Relaxed point defects in KBiS2 (R-3m)

Each is one defect in a periodic cell, named by the atoms that it adds and removes. Nearby atoms may have rearranged, and its site needn't be the most stable one. Unless it was free, the lattice is the bulk crystal's, which may come from another functional.

One S vacancy (Bi12K12S23, charge +2), relaxed in r2SCAN+rVV10:
47
Lattice="-8.2088 2.3697 -7.3454 -2.0522 -8.2939 -7.3454 -10.261 1.1848 7.3454" pbc="T T T"
K -10.26 -5.92 -14.676
Bi -10.255 -3.419 -11.136
S -6.161 -5.943 -9.476
S -8.225 -2.367 -9.479
S -12.315 -2.348 -9.448
K -4.13 -4.753 -7.364
K -16.422 -4.701 -7.363
K -10.233 -1.176 -7.365
K -6.182 -1.2 -7.364
K -12.384 -4.696 -7.308
K -8.124 -4.689 -7.309
K -14.366 -1.186 -7.34
S -8.22 -7.098 -5.263
S -10.26 -3.566 -5.262
S -4.113 -7.105 -5.241
S -18.467 -3.548 -5.241
S -14.354 -3.54 -5.224
S -6.138 -3.54 -5.217
S -12.23 0.048 -5.224
S -8.213 -0.006 -5.243
Bi -10.385 1.117 -3.766
Bi -6.038 1.129 -3.787
Bi -10.215 -5.896 -3.725
Bi -6.166 -5.929 -3.691
Bi -16.416 -2.368 -3.668
Bi -8.22 -2.369 -3.693
Bi -14.299 -5.904 -3.637
Bi -12.335 -2.423 -3.631
Bi -4.158 -2.403 -3.584
Bi -14.422 1.195 -3.631
S -12.318 -4.732 -2.116
S -8.219 -4.744 -2.132
S -14.36 -1.181 -2.111
S -10.269 -1.174 -2.111
S -6.137 -1.198 -2.103
S -2.028 -1.172 -2.119
S -16.417 2.362 -2.117
S -12.31 2.361 -2.109
K -10.23 -3.57 -0.019
K -8.21 -0.083 0.037
K -12.343 -0.018 -0.004
K -4.079 0.016 -0.017
S -12.314 -2.48 2.112
S -8.191 -2.368 2.123
S -14.462 1.24 2.114
S -10.273 1.178 2.076
Bi -10.214 -1.137 3.709

One Bi vacancy (Bi11K12S24, charge -3), relaxed in r2SCAN+rVV10:
47
Lattice="-8.2088 2.3697 -7.3454 -2.0522 -8.2939 -7.3454 -10.261 1.1848 7.3454" pbc="T T T"
Bi -10.269 -3.541 -11.022
S -6.198 -5.896 -9.453
S -8.2 -2.429 -9.451
S -10.258 -5.929 -9.435
S -12.247 -2.356 -9.431
K -16.471 -4.729 -7.404
K -10.212 -1.136 -7.353
K -12.257 -4.759 -7.293
K -8.268 -4.781 -7.278
K -4.165 -4.759 -7.345
K -6.202 -1.242 -7.345
K -14.285 -1.14 -7.339
S -8.098 -7.161 -5.253
S -18.468 -3.558 -5.262
S -14.348 -3.562 -5.288
S -10.247 -3.437 -5.26
S -4.062 -7.144 -5.245
S -6.184 -3.578 -5.231
S -12.27 0.023 -5.244
S -8.215 0.054 -5.249
Bi -14.215 -5.91 -3.699
Bi -6.303 -5.949 -3.657
Bi -12.26 -2.467 -3.68
Bi -8.3 -2.499 -3.654
Bi -4.104 -2.374 -3.676
Bi -10.256 1.178 -3.727
Bi -6.145 1.163 -3.678
Bi -14.416 1.272 -3.671
Bi -16.418 -2.372 -3.626
S -12.421 -4.696 -2.1
S -8.095 -4.677 -2.058
S -14.405 -1.216 -2.11
S -10.26 -1.208 -2.068
S -2.02 -1.169 -2.123
S -6.113 -1.144 -2.088
S -16.429 2.244 -2.093
S -12.33 2.371 -2.065
K -12.251 -7.074 -0.073
K -10.274 -3.614 -0.058
K -12.39 -0.054 -0.015
K -4.04 0.012 -0.009
K -8.193 0.051 0.05
S -10.374 1.114 2.049
S -12.355 -2.42 2.081
S -8.207 -2.355 2.059
S -14.427 1.164 2.077
Bi -10.165 -1.068 3.643

One interstitial S atom (Bi12K12S25, charge -2), loosely relaxed in r2SCAN+rVV10:
49
Lattice="-8.2088 2.3697 -7.3454 -2.0522 -8.2939 -7.3454 -10.261 1.1848 7.3454" pbc="T T T"
Bi -10.283 -3.665 -10.845
S -6.166 -5.926 -9.416
S -8.212 -2.38 -9.414
S -12.298 -2.319 -9.414
S -10.521 -6.08 -9.181
K -4.096 -4.79 -7.365
K -6.199 -1.149 -7.366
K -8.258 -4.769 -7.335
K -20.5 -4.724 -7.319
K -16.469 -4.676 -7.321
K -12.403 -4.674 -7.287
K -10.251 -1.177 -7.304
K -14.274 -1.135 -7.257
S -6.092 -3.515 -5.337
S -4.074 -7.204 -5.178
S -8.17 -7.085 -5.219
S -18.542 -3.595 -5.163
S -14.4 -3.582 -5.233
S -10.218 -3.53 -5.219
S -12.326 -0.006 -5.197
S -8.276 0.074 -5.181
Bi -3.959 -2.283 -3.857
Bi -14.351 -6.075 -3.816
Bi -12.299 -2.46 -3.701
Bi -14.44 1.247 -3.699
Bi -10.132 -5.846 -3.563
Bi -6.079 -5.821 -3.63
Bi -16.498 -2.419 -3.627
Bi -8.081 -2.35 -3.63
Bi -10.237 1.196 -3.638
Bi -6.26 1.219 -3.504
S -14.465 -1.244 -2.153
S -12.304 -4.754 -2.1
S -10.144 -1.377 -2.138
S -6.104 -1.197 -2.068
S -16.427 2.384 -2.102
S -12.418 2.568 -2.141
S -7.95 -4.592 -1.992
S -2.041 -1.18 -1.987
K -12.255 0.036 -0.758
K -10.233 -3.631 0.025
K -4.094 0.007 0.042
K -8.204 -0.113 0.061
S -12.291 0.007 1.989
S -8.249 -2.386 2.112
S -12.326 -2.901 2.208
S -14.83 1.438 2.2
S -9.812 1.45 2.227
Bi -10.387 -1.109 3.537

One interstitial K atom (Bi12K13S24, charge +1), relaxed in r2SCAN+rVV10:
49
Lattice="-8.2088 2.3697 -7.3454 -2.0522 -8.2939 -7.3454 -10.261 1.1848 7.3454" pbc="T T T"
Bi -10.253 -3.588 -11.012
S -6.191 -5.93 -9.477
S -8.229 -2.398 -9.475
S -10.287 -5.942 -9.423
S -12.322 -2.325 -9.419
K -4.104 -5.182 -7.443
K -8.237 -4.759 -7.367
K -16.428 -4.687 -7.353
K -6.533 -0.963 -7.444
K -20.516 -4.736 -7.341
K -12.298 -4.683 -7.334
K -14.396 -1.199 -7.307
K -10.294 -1.186 -7.317
S -6.258 -3.609 -5.256
S -4.108 -7.175 -5.202
S -8.183 -7.108 -5.247
S -18.508 -3.576 -5.226
S -14.36 -3.569 -5.228
S -10.247 -3.531 -5.247
S -12.325 -0.007 -5.228
S -8.268 0.028 -5.203
Bi -14.369 -5.893 -3.707
Bi -10.236 -5.911 -3.661
Bi -6.193 -5.919 -3.692
Bi -16.438 -2.381 -3.685
Bi -12.279 -2.374 -3.685
Bi -8.226 -2.402 -3.692
Bi -14.352 1.216 -3.687
Bi -10.274 1.178 -3.659
Bi -6.182 1.209 -3.667
Bi -4.094 -2.363 -3.413
S -14.376 -1.193 -2.196
S -12.26 -4.754 -2.126
S -8.188 -4.728 -2.114
S -10.231 -1.238 -2.105
S -6.121 -1.216 -2.074
S -2.071 -1.196 -2.067
S -16.402 2.422 -2.127
S -12.343 2.428 -2.108
K -11.92 0.235 -0.106
K -10.222 -3.586 -0.009
K -8.154 -0.018 0.009
K -4.123 -0.029 0.029
K -14.339 -1.173 0.673
S -12.195 -2.455 2.118
S -8.22 -2.356 2.118
S -10.218 1.208 2.139
S -14.378 1.328 2.117
Bi -10.236 -1.206 3.639

One interstitial Bi atom (Bi13K12S24, charge +5), loosely relaxed in r2SCAN+rVV10:
49
Lattice="-8.2088 2.3697 -7.3454 -2.0522 -8.2939 -7.3454 -10.261 1.1848 7.3454" pbc="T T T"
Bi -10.27 -3.631 -10.997
S -6.248 -5.981 -9.54
S -10.224 -5.903 -9.512
S -14.427 -5.68 -9.491
S -8.302 -2.421 -9.537
S -12.29 -2.376 -9.429
K -4.149 -5.396 -7.501
K -6.741 -0.898 -7.5
K -8.251 -4.766 -7.362
K -16.434 -4.654 -7.373
K -20.469 -4.707 -7.271
K -12.289 -4.663 -7.314
K -14.418 -1.215 -7.291
K -10.326 -1.182 -7.29
S -6.043 -3.496 -5.495
S -4.126 -7.252 -5.153
S -8.165 -7.216 -5.188
S -14.335 -3.557 -5.167
S -18.384 -3.511 -5.168
S -10.324 -3.471 -5.194
S -12.368 -0.029 -5.156
S -8.347 0.06 -5.157
Bi -6.172 -5.959 -3.663
Bi -14.263 -5.88 -3.717
Bi -10.228 -5.908 -3.689
Bi -12.258 -2.427 -3.696
Bi -8.247 -2.358 -3.654
Bi -10.325 1.149 -3.713
Bi -6.231 1.215 -3.656
Bi -14.393 1.25 -3.693
Bi -16.493 -2.412 -3.608
Bi -4.037 -2.33 -3.165
S -12.302 -4.85 -2.185
S -8.175 -4.716 -2.163
S -16.507 2.437 -2.18
S -10.075 -1.346 -2.135
S -6.146 -1.159 -2.08
S -2.016 -1.168 -2.005
S -14.404 -1.205 -1.736
K -11.74 0.34 -0.311
K -10.201 -3.61 -0.029
K -8.128 -0.019 0.034
K -4.129 -0.061 0.057
Bi -14.319 -1.162 0.856
S -12.342 -2.366 1.904
S -14.398 1.152 1.907
S -10.204 1.216 2.117
S -8.2 -2.347 2.176
Bi -10.171 -1.119 3.634

One interstitial Bi atom (Bi13K12S24, charge +3), loosely relaxed in r2SCAN+rVV10:
49
Lattice="-8.2088 2.3697 -7.3454 -2.0522 -8.2939 -7.3454 -10.261 1.1848 7.3454" pbc="T T T"
Bi -10.27 -3.638 -10.996
S -6.22 -5.982 -9.534
S -10.244 -5.919 -9.467
S -8.29 -2.393 -9.533
S -12.304 -2.366 -9.379
K -4.135 -5.342 -7.512
K -6.676 -0.914 -7.512
K -16.438 -4.685 -7.361
K -8.228 -4.746 -7.389
K -20.472 -4.71 -7.299
K -12.283 -4.682 -7.311
K -14.42 -1.216 -7.291
K -10.303 -1.193 -7.293
S -6.132 -3.544 -5.407
S -4.114 -7.24 -5.188
S -8.167 -7.125 -5.229
S -18.461 -3.551 -5.196
S -14.348 -3.565 -5.196
S -10.266 -3.503 -5.224
S -12.347 -0.019 -5.198
S -8.324 0.053 -5.191
Bi -6.182 -5.978 -3.665
Bi -14.279 -5.876 -3.702
Bi -10.198 -5.887 -3.709
Bi -12.294 -2.379 -3.683
Bi -8.269 -2.363 -3.662
Bi -14.365 1.209 -3.685
Bi -10.305 1.158 -3.712
Bi -6.232 1.216 -3.651
Bi -16.461 -2.391 -3.64
Bi -4.056 -2.344 -3.15
S -12.28 -4.805 -2.176
S -16.459 2.433 -2.175
S -8.174 -4.72 -2.144
S -10.147 -1.301 -2.12
S -12.354 2.528 -2.125
S -14.358 -1.163 -2.026
S -6.147 -1.183 -2.034
S -2.017 -1.165 -1.991
K -11.826 0.294 -0.237
K -10.227 -3.601 -0.017
K -8.144 -0.009 0.037
K -4.136 -0.031 0.055
Bi -14.35 -1.187 0.888
S -12.314 -2.385 1.995
S -14.378 1.179 1.992
S -8.212 -2.353 2.149
S -10.198 1.222 2.118
Bi -10.176 -1.133 3.644

One interstitial Bi atom (Bi13K12S24, charge +4, atomic moments summing to 0.6 μB), loosely relaxed in r2SCAN+rVV10:
49
Lattice="-8.2088 2.3697 -7.3454 -2.0522 -8.2939 -7.3454 -10.261 1.1848 7.3454" pbc="T T T"
Bi -10.269 -3.637 -10.993
S -6.239 -5.988 -9.529
S -10.242 -5.916 -9.477
S -8.304 -2.409 -9.525
S -12.305 -2.367 -9.408
K -4.142 -5.361 -7.506
K -6.707 -0.908 -7.503
K -8.243 -4.76 -7.371
K -16.436 -4.654 -7.37
K -20.471 -4.707 -7.284
K -12.294 -4.669 -7.308
K -14.425 -1.219 -7.289
K -10.32 -1.183 -7.291
S -6.067 -3.505 -5.49
S -8.17 -7.188 -5.209
S -4.117 -7.249 -5.177
S -14.344 -3.556 -5.171
S -18.419 -3.529 -5.175
S -10.309 -3.482 -5.21
S -12.365 -0.027 -5.171
S -8.339 0.06 -5.179
Bi -6.176 -5.963 -3.675
Bi -14.28 -5.88 -3.709
Bi -10.222 -5.903 -3.695
Bi -12.271 -2.41 -3.683
Bi -8.253 -2.363 -3.67
Bi -14.384 1.238 -3.683
Bi -10.309 1.158 -3.719
Bi -6.234 1.216 -3.651
Bi -16.485 -2.405 -3.61
Bi -4.052 -2.339 -3.168
S -12.287 -4.834 -2.175
S -8.174 -4.717 -2.166
S -16.486 2.442 -2.173
S -10.092 -1.334 -2.132
S -6.149 -1.181 -2.061
S -12.365 2.592 -2.139
S -2.023 -1.171 -2.001
S -14.386 -1.189 -1.856
K -11.757 0.328 -0.299
K -10.201 -3.612 -0.026
K -8.139 -0.023 0.039
K -4.131 -0.054 0.055
Bi -14.3 -1.154 0.865
S -12.306 -2.404 1.953
S -14.4 1.199 1.952
S -10.21 1.213 2.121
S -8.203 -2.354 2.173
Bi -10.18 -1.133 3.639

S in place of one K atom (Bi12K11S25, charge +1), relaxed in r2SCAN+rVV10:
48
Lattice="-8.2088 2.3697 -7.3454 -2.0522 -8.2939 -7.3454 -10.261 1.1848 7.3454" pbc="T T T"
Bi -10.259 -3.426 -10.797
S -6.122 -5.913 -9.497
S -8.195 -2.366 -9.459
S -10.241 -5.926 -9.414
S -12.293 -2.374 -9.424
K -16.498 -4.814 -7.359
K -12.33 -4.758 -7.364
K -8.177 -4.748 -7.373
K -10.182 -1.051 -7.352
K -6.221 -1.096 -7.352
K -14.328 -1.174 -7.33
S -2.133 -7.544 -6.547
S -18.857 -3.759 -5.428
S -3.819 -7.281 -5.347
S -8.162 -7.111 -5.274
S -6.188 -3.558 -5.253
S -14.406 -3.547 -5.294
S -10.243 -3.53 -5.291
S -12.254 0.04 -5.26
S -8.199 -0.095 -5.138
Bi -12.255 -2.441 -3.764
Bi -10.323 -5.974 -3.729
Bi -14.392 -5.919 -3.685
Bi -8.192 -2.381 -3.713
Bi -16.278 -2.306 -3.67
Bi -4.048 -2.314 -3.698
Bi -14.366 1.248 -3.73
Bi -6.274 -5.851 -3.631
Bi -10.283 1.041 -3.613
Bi -6.213 1.078 -3.596
S -12.292 -4.725 -2.242
S -14.453 -1.242 -2.158
S -2.037 -1.162 -2.177
S -16.416 2.384 -2.183
S -8.125 -4.857 -2.108
S -10.312 -1.272 -2.082
S -6.137 -1.206 -2.082
S -12.338 2.353 -2.134
K -10.329 -3.666 -0.016
K -14.298 -3.641 -0.02
K -12.357 -0.031 -0.019
K -8.204 -0.029 -0.019
K -4.016 -0.002 -0.048
S -12.32 -2.39 2.116
S -8.211 -2.39 2.061
S -14.391 1.153 2.097
S -10.246 1.166 2.055
Bi -10.243 -1.142 3.628

S in place of one K atom (Bi12K11S25, charge +3), loosely relaxed in r2SCAN+rVV10:
48
Lattice="-8.2088 2.3697 -7.3454 -2.0522 -8.2939 -7.3454 -10.261 1.1848 7.3454" pbc="T T T"
Bi -10.265 -3.588 -11.034
S -6.181 -5.939 -9.461
S -8.236 -2.383 -9.46
S -10.273 -5.933 -9.445
S -12.347 -2.36 -9.435
K -12.335 -4.752 -7.351
K -4.1 -4.813 -7.327
K -16.48 -4.707 -7.322
K -8.196 -4.732 -7.337
K -10.248 -1.161 -7.33
K -6.217 -1.139 -7.333
S -8.215 -7.167 -5.222
S -4.109 -7.151 -5.214
S -18.497 -3.57 -5.199
S -14.37 -3.582 -5.218
S -10.317 -3.525 -5.227
S -6.075 -3.508 -5.208
S -12.463 -0.081 -5.155
S -8.244 0.017 -5.212
Bi -14.493 -5.88 -3.909
Bi -10.124 -5.839 -3.871
Bi -4.269 -2.468 -3.683
Bi -12.342 -2.266 -3.65
Bi -6.184 1.199 -3.69
Bi -6.104 -6 -3.617
Bi -16.525 -2.43 -3.616
Bi -8.247 -2.286 -3.617
Bi -14.289 1.107 -3.645
Bi -10.144 1.252 -3.647
S -8.264 -4.773 -2.164
S -14.359 -1.187 -2.07
S -10.287 -1.217 -2.104
S -6.166 -1.219 -2.092
S -12.352 2.36 -2.103
S -12.295 -5.137 -1.923
S -16.773 2.614 -1.906
S -1.64 -0.938 -1.827
K -10.262 -3.633 0.021
K -6.258 -3.613 -0.03
K -12.323 -0.006 0
K -8.232 -0.011 -0.004
K -4.082 0.006 0.016
S -12.319 -2.383 2.099
S -8.242 -2.355 2.127
S -14.383 1.181 2.099
S -10.308 1.159 2.083
Bi -10.287 -1.315 3.439
S -10.233 1.219 6.242

S in place of one K atom (Bi12K11S25, charge -3), relaxed in r2SCAN+rVV10:
48
Lattice="-8.2088 2.3697 -7.3454 -2.0522 -8.2939 -7.3454 -10.261 1.1848 7.3454" pbc="T T T"
Bi -10.279 -3.567 -10.961
S -10.268 -5.931 -9.379
S -6.099 -5.93 -9.426
S -12.263 -2.298 -9.371
S -8.189 -2.318 -9.427
K -8.198 -4.734 -7.376
K -10.002 -0.849 -7.372
K -16.864 -4.785 -7.322
K -12.346 -4.699 -7.344
K -14.364 -1.186 -7.34
S -12.158 0.092 -5.395
S -8.16 -7.062 -5.263
S -14.475 -3.567 -5.324
S -6.247 -3.615 -5.287
S -10.199 -3.531 -5.264
S -4.172 -7.031 -5.052
S -18.415 -3.527 -5.004
S -8.168 -0.115 -5.036
Bi -14.351 -5.908 -3.716
Bi -4.094 -2.365 -3.693
Bi -12.336 -2.344 -3.728
Bi -14.357 1.149 -3.725
Bi -10.323 1.148 -3.7
Bi -10.217 -5.9 -3.622
Bi -6.168 -5.906 -3.641
Bi -16.434 -2.378 -3.646
Bi -8.2 -2.396 -3.636
Bi -6.174 1.169 -3.617
S -12.366 -4.588 -2.319
S -2.119 -1.219 -2.321
S -16.317 2.259 -2.313
S -10.331 -1.232 -2.082
S -14.274 -1.125 -2.069
S -12.384 2.326 -2.084
S -8.33 -4.819 -1.974
S -6.068 -1.186 -2.024
S -12.218 -7.067 -0.069
K -10.525 -3.928 0.024
K -14.239 -3.763 0
K -8.189 -0.05 0.002
K -12.328 -0.008 0.031
K -3.704 0.059 -0.028
K -16.54 0.217 0.001
S -8.278 -2.455 2.023
S -10.257 1.188 2.045
S -12.33 -2.423 2.09
S -14.423 1.193 2.088
Bi -10.243 -1.176 3.627

S in place of one K atom (Bi12K11S25, charge +2, atomic moments summing to 0.7 μB), loosely relaxed in r2SCAN+rVV10:
48
Lattice="-8.2088 2.3697 -7.3454 -2.0522 -8.2939 -7.3454 -10.261 1.1848 7.3454" pbc="T T T"
S -10.282 -5.438 -13.852
Bi -10.259 -3.384 -10.783
S -10.248 -5.925 -9.457
S -6.162 -5.928 -9.495
S -8.209 -2.369 -9.459
S -12.285 -2.359 -9.44
K -16.449 -4.813 -7.377
K -12.32 -4.751 -7.366
K -8.213 -4.753 -7.368
K -6.218 -1.104 -7.351
K -14.32 -1.156 -7.333
K -10.206 -1.074 -7.349
S -3.744 -7.31 -5.46
S -18.853 -3.743 -5.492
S -8.176 -7.109 -5.254
S -6.203 -3.555 -5.261
S -14.38 -3.536 -5.273
S -10.266 -3.534 -5.267
S -8.207 -0.105 -5.161
S -12.272 0.008 -5.232
Bi -12.29 -2.45 -3.762
Bi -10.351 -5.978 -3.689
Bi -14.392 -5.939 -3.656
Bi -8.201 -2.399 -3.742
Bi -16.269 -2.293 -3.664
Bi -4.037 -2.32 -3.726
Bi -14.376 1.245 -3.726
Bi -6.299 -5.865 -3.638
Bi -10.283 1.032 -3.594
Bi -6.182 1.068 -3.573
S -12.3 -4.739 -2.166
S -2.046 -1.169 -2.162
S -16.429 2.38 -2.156
S -8.106 -4.843 -2.111
S -14.467 -1.234 -2.146
S -10.28 -1.191 -2.109
S -6.152 -1.162 -2.116
S -12.312 2.359 -2.146
K -14.356 -3.593 -0.037
K -10.279 -3.585 -0.045
K -12.351 -0.013 -0.014
K -8.201 0.005 -0.004
K -4.049 -0.018 -0.043
S -12.321 -2.388 2.1
S -8.203 -2.382 2.072
S -14.377 1.172 2.101
S -10.253 1.181 2.08
Bi -10.242 -1.123 3.648

S in place of one Bi atom (Bi11K12S25, charge +1), loosely relaxed in r2SCAN+rVV10:
48
Lattice="-8.2088 2.3697 -7.3454 -2.0522 -8.2939 -7.3454 -10.261 1.1848 7.3454" pbc="T T T"
Bi -10.297 -3.653 -11.064
S -12.34 -2.395 -9.475
S -10.246 -5.915 -9.45
S -6.118 -5.927 -9.432
S -8.219 -2.34 -9.444
K -16.403 -4.688 -7.366
K -12.284 -4.714 -7.318
K -8.247 -4.702 -7.325
K -14.332 -1.164 -7.339
K -6.198 -1.172 -7.317
K -10.293 -1.148 -7.334
S -8.21 0.053 -5.255
S -4.067 -7.119 -5.246
S -18.458 -3.548 -5.245
S -14.377 -3.549 -5.232
S -10.269 -3.492 -5.246
S -6.171 -3.549 -5.239
S -12.329 0.078 -5.243
S -8.614 -7.016 -5.096
S -10.258 -6.56 -3.896
Bi -12.193 -2.523 -3.671
Bi -8.281 -2.482 -3.676
Bi -16.405 -2.376 -3.721
Bi -4.145 -2.277 -3.699
Bi -14.242 1.004 -3.653
Bi -6.178 1.134 -3.729
Bi -10.236 1.197 -3.684
Bi -14.374 -5.798 -3.517
Bi -6.163 -5.806 -3.513
S -12.397 -4.693 -2.095
S -8.114 -4.699 -2.092
S -10.267 -1.207 -2.103
S -6.1 -1.159 -2.124
S -2.051 -1.182 -2.12
S -14.393 -1.108 -2.079
S -12.305 2.369 -2.087
K -10.247 -3.622 -0.068
K -8.201 -0.094 -0.086
K -12.315 -7.051 -0.029
K -14.365 -3.504 0.027
K -12.287 0.011 -0.007
K -4.078 0.028 -0.007
S -12.259 -2.353 2.079
S -8.206 -2.413 2.116
S -14.388 1.182 2.069
S -9.884 1.265 2.266
Bi -10.366 -1.372 3.668
S -8.208 0.313 5

S in place of one Bi atom (Bi11K12S25, charge +2, atomic moments summing to 0.6 μB), loosely relaxed in r2SCAN+rVV10:
48
Lattice="-8.2088 2.3697 -7.3454 -2.0522 -8.2939 -7.3454 -10.261 1.1848 7.3454" pbc="T T T"
Bi -10.287 -3.644 -11.054
S -10.253 -5.917 -9.46
S -12.339 -2.392 -9.483
S -6.129 -5.943 -9.436
S -8.219 -2.345 -9.447
K -16.398 -4.668 -7.37
K -12.256 -4.694 -7.31
K -8.253 -4.719 -7.337
K -4.13 -4.688 -7.312
K -14.332 -1.166 -7.332
K -6.187 -1.164 -7.331
K -10.301 -1.148 -7.345
S -4.077 -7.124 -5.249
S -18.46 -3.556 -5.248
S -14.362 -3.545 -5.227
S -10.206 -3.458 -5.204
S -6.231 -3.527 -5.215
S -8.221 -0.024 -5.209
S -12.336 0.069 -5.235
S -8.609 -7.023 -5.087
S -10.258 -6.563 -3.893
Bi -16.412 -2.379 -3.718
Bi -8.26 -2.449 -3.684
Bi -4.104 -2.272 -3.707
Bi -14.25 1.001 -3.658
Bi -10.264 1.228 -3.674
Bi -6.155 1.158 -3.727
Bi -12.228 -2.518 -3.648
Bi -14.37 -5.804 -3.518
Bi -6.134 -5.825 -3.533
S -6.157 -1.191 -2.163
S -12.416 -4.689 -2.081
S -8.111 -4.636 -2.14
S -10.202 -1.235 -2.138
S -2.072 -1.185 -2.122
S -14.375 -1.127 -2.081
S -12.299 2.379 -2.081
K -10.258 -3.63 -0.063
K -8.201 -0.084 -0.072
K -12.323 -7.074 -0.027
K -12.263 0.01 -0.01
K -4.111 0.012 -0.007
S -12.265 -2.352 2.075
S -8.212 -2.417 2.12
S -14.383 1.185 2.065
S -9.88 1.274 2.27
Bi -10.358 -1.38 3.661
S -8.21 0.317 5.005

K in place of one S atom (Bi12K13S23, charge +1), relaxed in r2SCAN+rVV10:
48
Lattice="-8.2088 2.3697 -7.3454 -2.0522 -8.2939 -7.3454 -10.261 1.1848 7.3454" pbc="T T T"
Bi -10.198 -3.743 -11.092
S -6.153 -6.025 -9.45
S -12.318 -2.502 -9.491
S -8.295 -2.321 -9.454
K -10.413 -6.031 -8.086
K -16.456 -4.747 -7.396
K -10.298 -1.17 -7.403
K -7.823 -4.508 -7.255
K -12.812 -4.493 -7.203
S -8.303 -7.106 -5.44
S -10.305 -3.637 -5.439
S -4.061 -7.143 -5.336
S -18.436 -3.536 -5.296
S -12.245 0.04 -5.264
S -8.216 0.061 -5.338
S -6.004 -3.463 -5.213
S -14.521 -3.459 -5.148
Bi -10.261 -5.924 -3.869
Bi -10.216 1.213 -3.896
Bi -6.281 1.328 -3.758
Bi -14.398 -5.928 -3.666
Bi -6.102 -5.885 -3.664
Bi -12.287 -2.39 -3.691
Bi -8.147 -2.34 -3.66
Bi -4.027 -2.326 -3.732
Bi -14.372 1.217 -3.693
Bi -16.415 -2.367 -3.567
S -12.296 -4.704 -2.192
S -8.152 -4.704 -2.177
S -10.231 -1.188 -2.175
S -16.378 2.369 -2.193
S -12.3 2.399 -2.18
S -14.316 -1.155 -2.129
S -6.276 -1.119 -2.139
S -1.959 -1.134 -2.106
K -12.246 -7.066 -0.093
K -4.11 -0.04 -0.054
K -14.291 -3.555 -0.037
K -10.291 -3.588 -0.045
K -6.111 -3.53 -0.044
K -12.304 0.009 -0.05
K -16.384 0.071 -0.042
K -8.252 -0.573 0.15
S -10.196 1.221 1.935
S -12.348 -2.326 2.134
S -14.358 1.144 2.137
S -8.201 -2.559 2.201
Bi -10.286 -1.208 3.679

K in place of one S atom (Bi12K13S23, charge +3), relaxed in r2SCAN+rVV10:
48
Lattice="-8.2088 2.3697 -7.3454 -2.0522 -8.2939 -7.3454 -10.261 1.1848 7.3454" pbc="T T T"
K -10.237 -5.911 -14.652
Bi -10.25 -3.167 -11.305
K -10.264 -5.884 -9.551
S -6.244 -5.995 -9.453
S -12.248 -2.438 -9.464
S -8.317 -2.419 -9.457
K -4.138 -4.751 -7.371
K -16.405 -4.721 -7.377
K -6.185 -1.211 -7.372
K -10.245 -1.184 -7.347
K -12.516 -4.627 -7.163
K -7.979 -4.611 -7.156
S -8.233 -7.099 -5.266
S -10.262 -3.581 -5.266
S -12.437 -0.073 -5.336
S -4.086 -7.108 -5.222
S -18.477 -3.562 -5.207
S -14.421 -3.536 -5.154
S -6.052 -3.493 -5.163
S -8.199 0.008 -5.225
Bi -10.584 0.99 -3.952
Bi -5.834 1.008 -3.942
Bi -6.133 -5.953 -3.691
Bi -10.167 -5.872 -3.716
Bi -8.218 -2.345 -3.69
Bi -14.256 -5.929 -3.587
Bi -12.393 -2.463 -3.62
Bi -16.482 -2.408 -3.616
Bi -4.127 -2.38 -3.571
Bi -14.485 1.159 -3.624
S -12.316 -4.73 -2.088
S -8.202 -4.74 -2.13
S -14.366 -1.186 -2.097
S -1.995 -1.152 -2.059
S -10.224 -1.104 -2.147
S -6.177 -1.107 -2.113
S -16.409 2.361 -2.089
S -12.216 2.364 -2.149
K -6.21 -3.591 -0.057
K -12.266 0.036 -0.118
K -10.231 -3.557 -0.033
K -4.094 0.013 0.003
K -8.213 -0.227 0.171
S -12.34 -2.206 2.019
S -14.26 1.089 2.034
S -10.258 1.187 2.117
S -8.216 -2.427 2.192
Bi -10.212 -1.077 3.757

K in place of one S atom (Bi12K13S23, charge +2, atomic moments summing to 0.6 μB), loosely relaxed in r2SCAN+rVV10:
48
Lattice="-8.2088 2.3697 -7.3454 -2.0522 -8.2939 -7.3454 -10.261 1.1848 7.3454" pbc="T T T"
Bi -10.171 -3.554 -11.092
S -6.112 -6.033 -9.479
S -12.291 -2.387 -9.503
S -8.281 -2.281 -9.481
K -16.404 -4.722 -7.385
K -10.254 -1.156 -7.422
K -8.036 -4.636 -7.317
K -12.61 -4.315 -7.122
S -8.2 -7.097 -5.308
S -4.086 -7.12 -5.345
S -18.394 -3.511 -5.261
S -10.247 -3.548 -5.305
S -12.325 -0.005 -5.35
S -8.209 0.027 -5.342
S -6.082 -3.511 -5.239
S -14.453 -3.427 -5.112
Bi -10.379 1.122 -4.105
Bi -10.217 -5.899 -3.821
Bi -6.11 1.263 -3.753
Bi -14.333 -5.922 -3.672
Bi -6.124 -5.914 -3.684
Bi -4.109 -2.373 -3.687
Bi -8.182 -2.343 -3.682
Bi -16.408 -2.366 -3.576
Bi -12.293 -2.397 -3.599
Bi -14.379 1.213 -3.598
S -12.297 -4.717 -2.164
S -8.182 -4.722 -2.175
S -6.162 -1.156 -2.156
S -16.39 2.371 -2.164
S -14.312 -1.154 -2.076
S -10.173 -1.112 -2.108
S -1.97 -1.136 -2.147
S -12.201 2.409 -2.11
K -9.113 1.839 -1.243
K -12.236 -7.064 -0.056
K -6.177 -3.564 -0.074
K -4.078 -0.01 -0.075
K -14.341 -3.561 -0.032
K -10.239 -3.557 -0.035
K -16.415 0.023 -0.032
K -12.328 -0.006 0.006
K -7.992 -0.479 0.227
S -10.159 1.241 1.901
S -12.32 -2.435 2.13
S -14.43 1.219 2.132
S -8.141 -2.513 2.239
Bi -10.252 -1.154 3.674
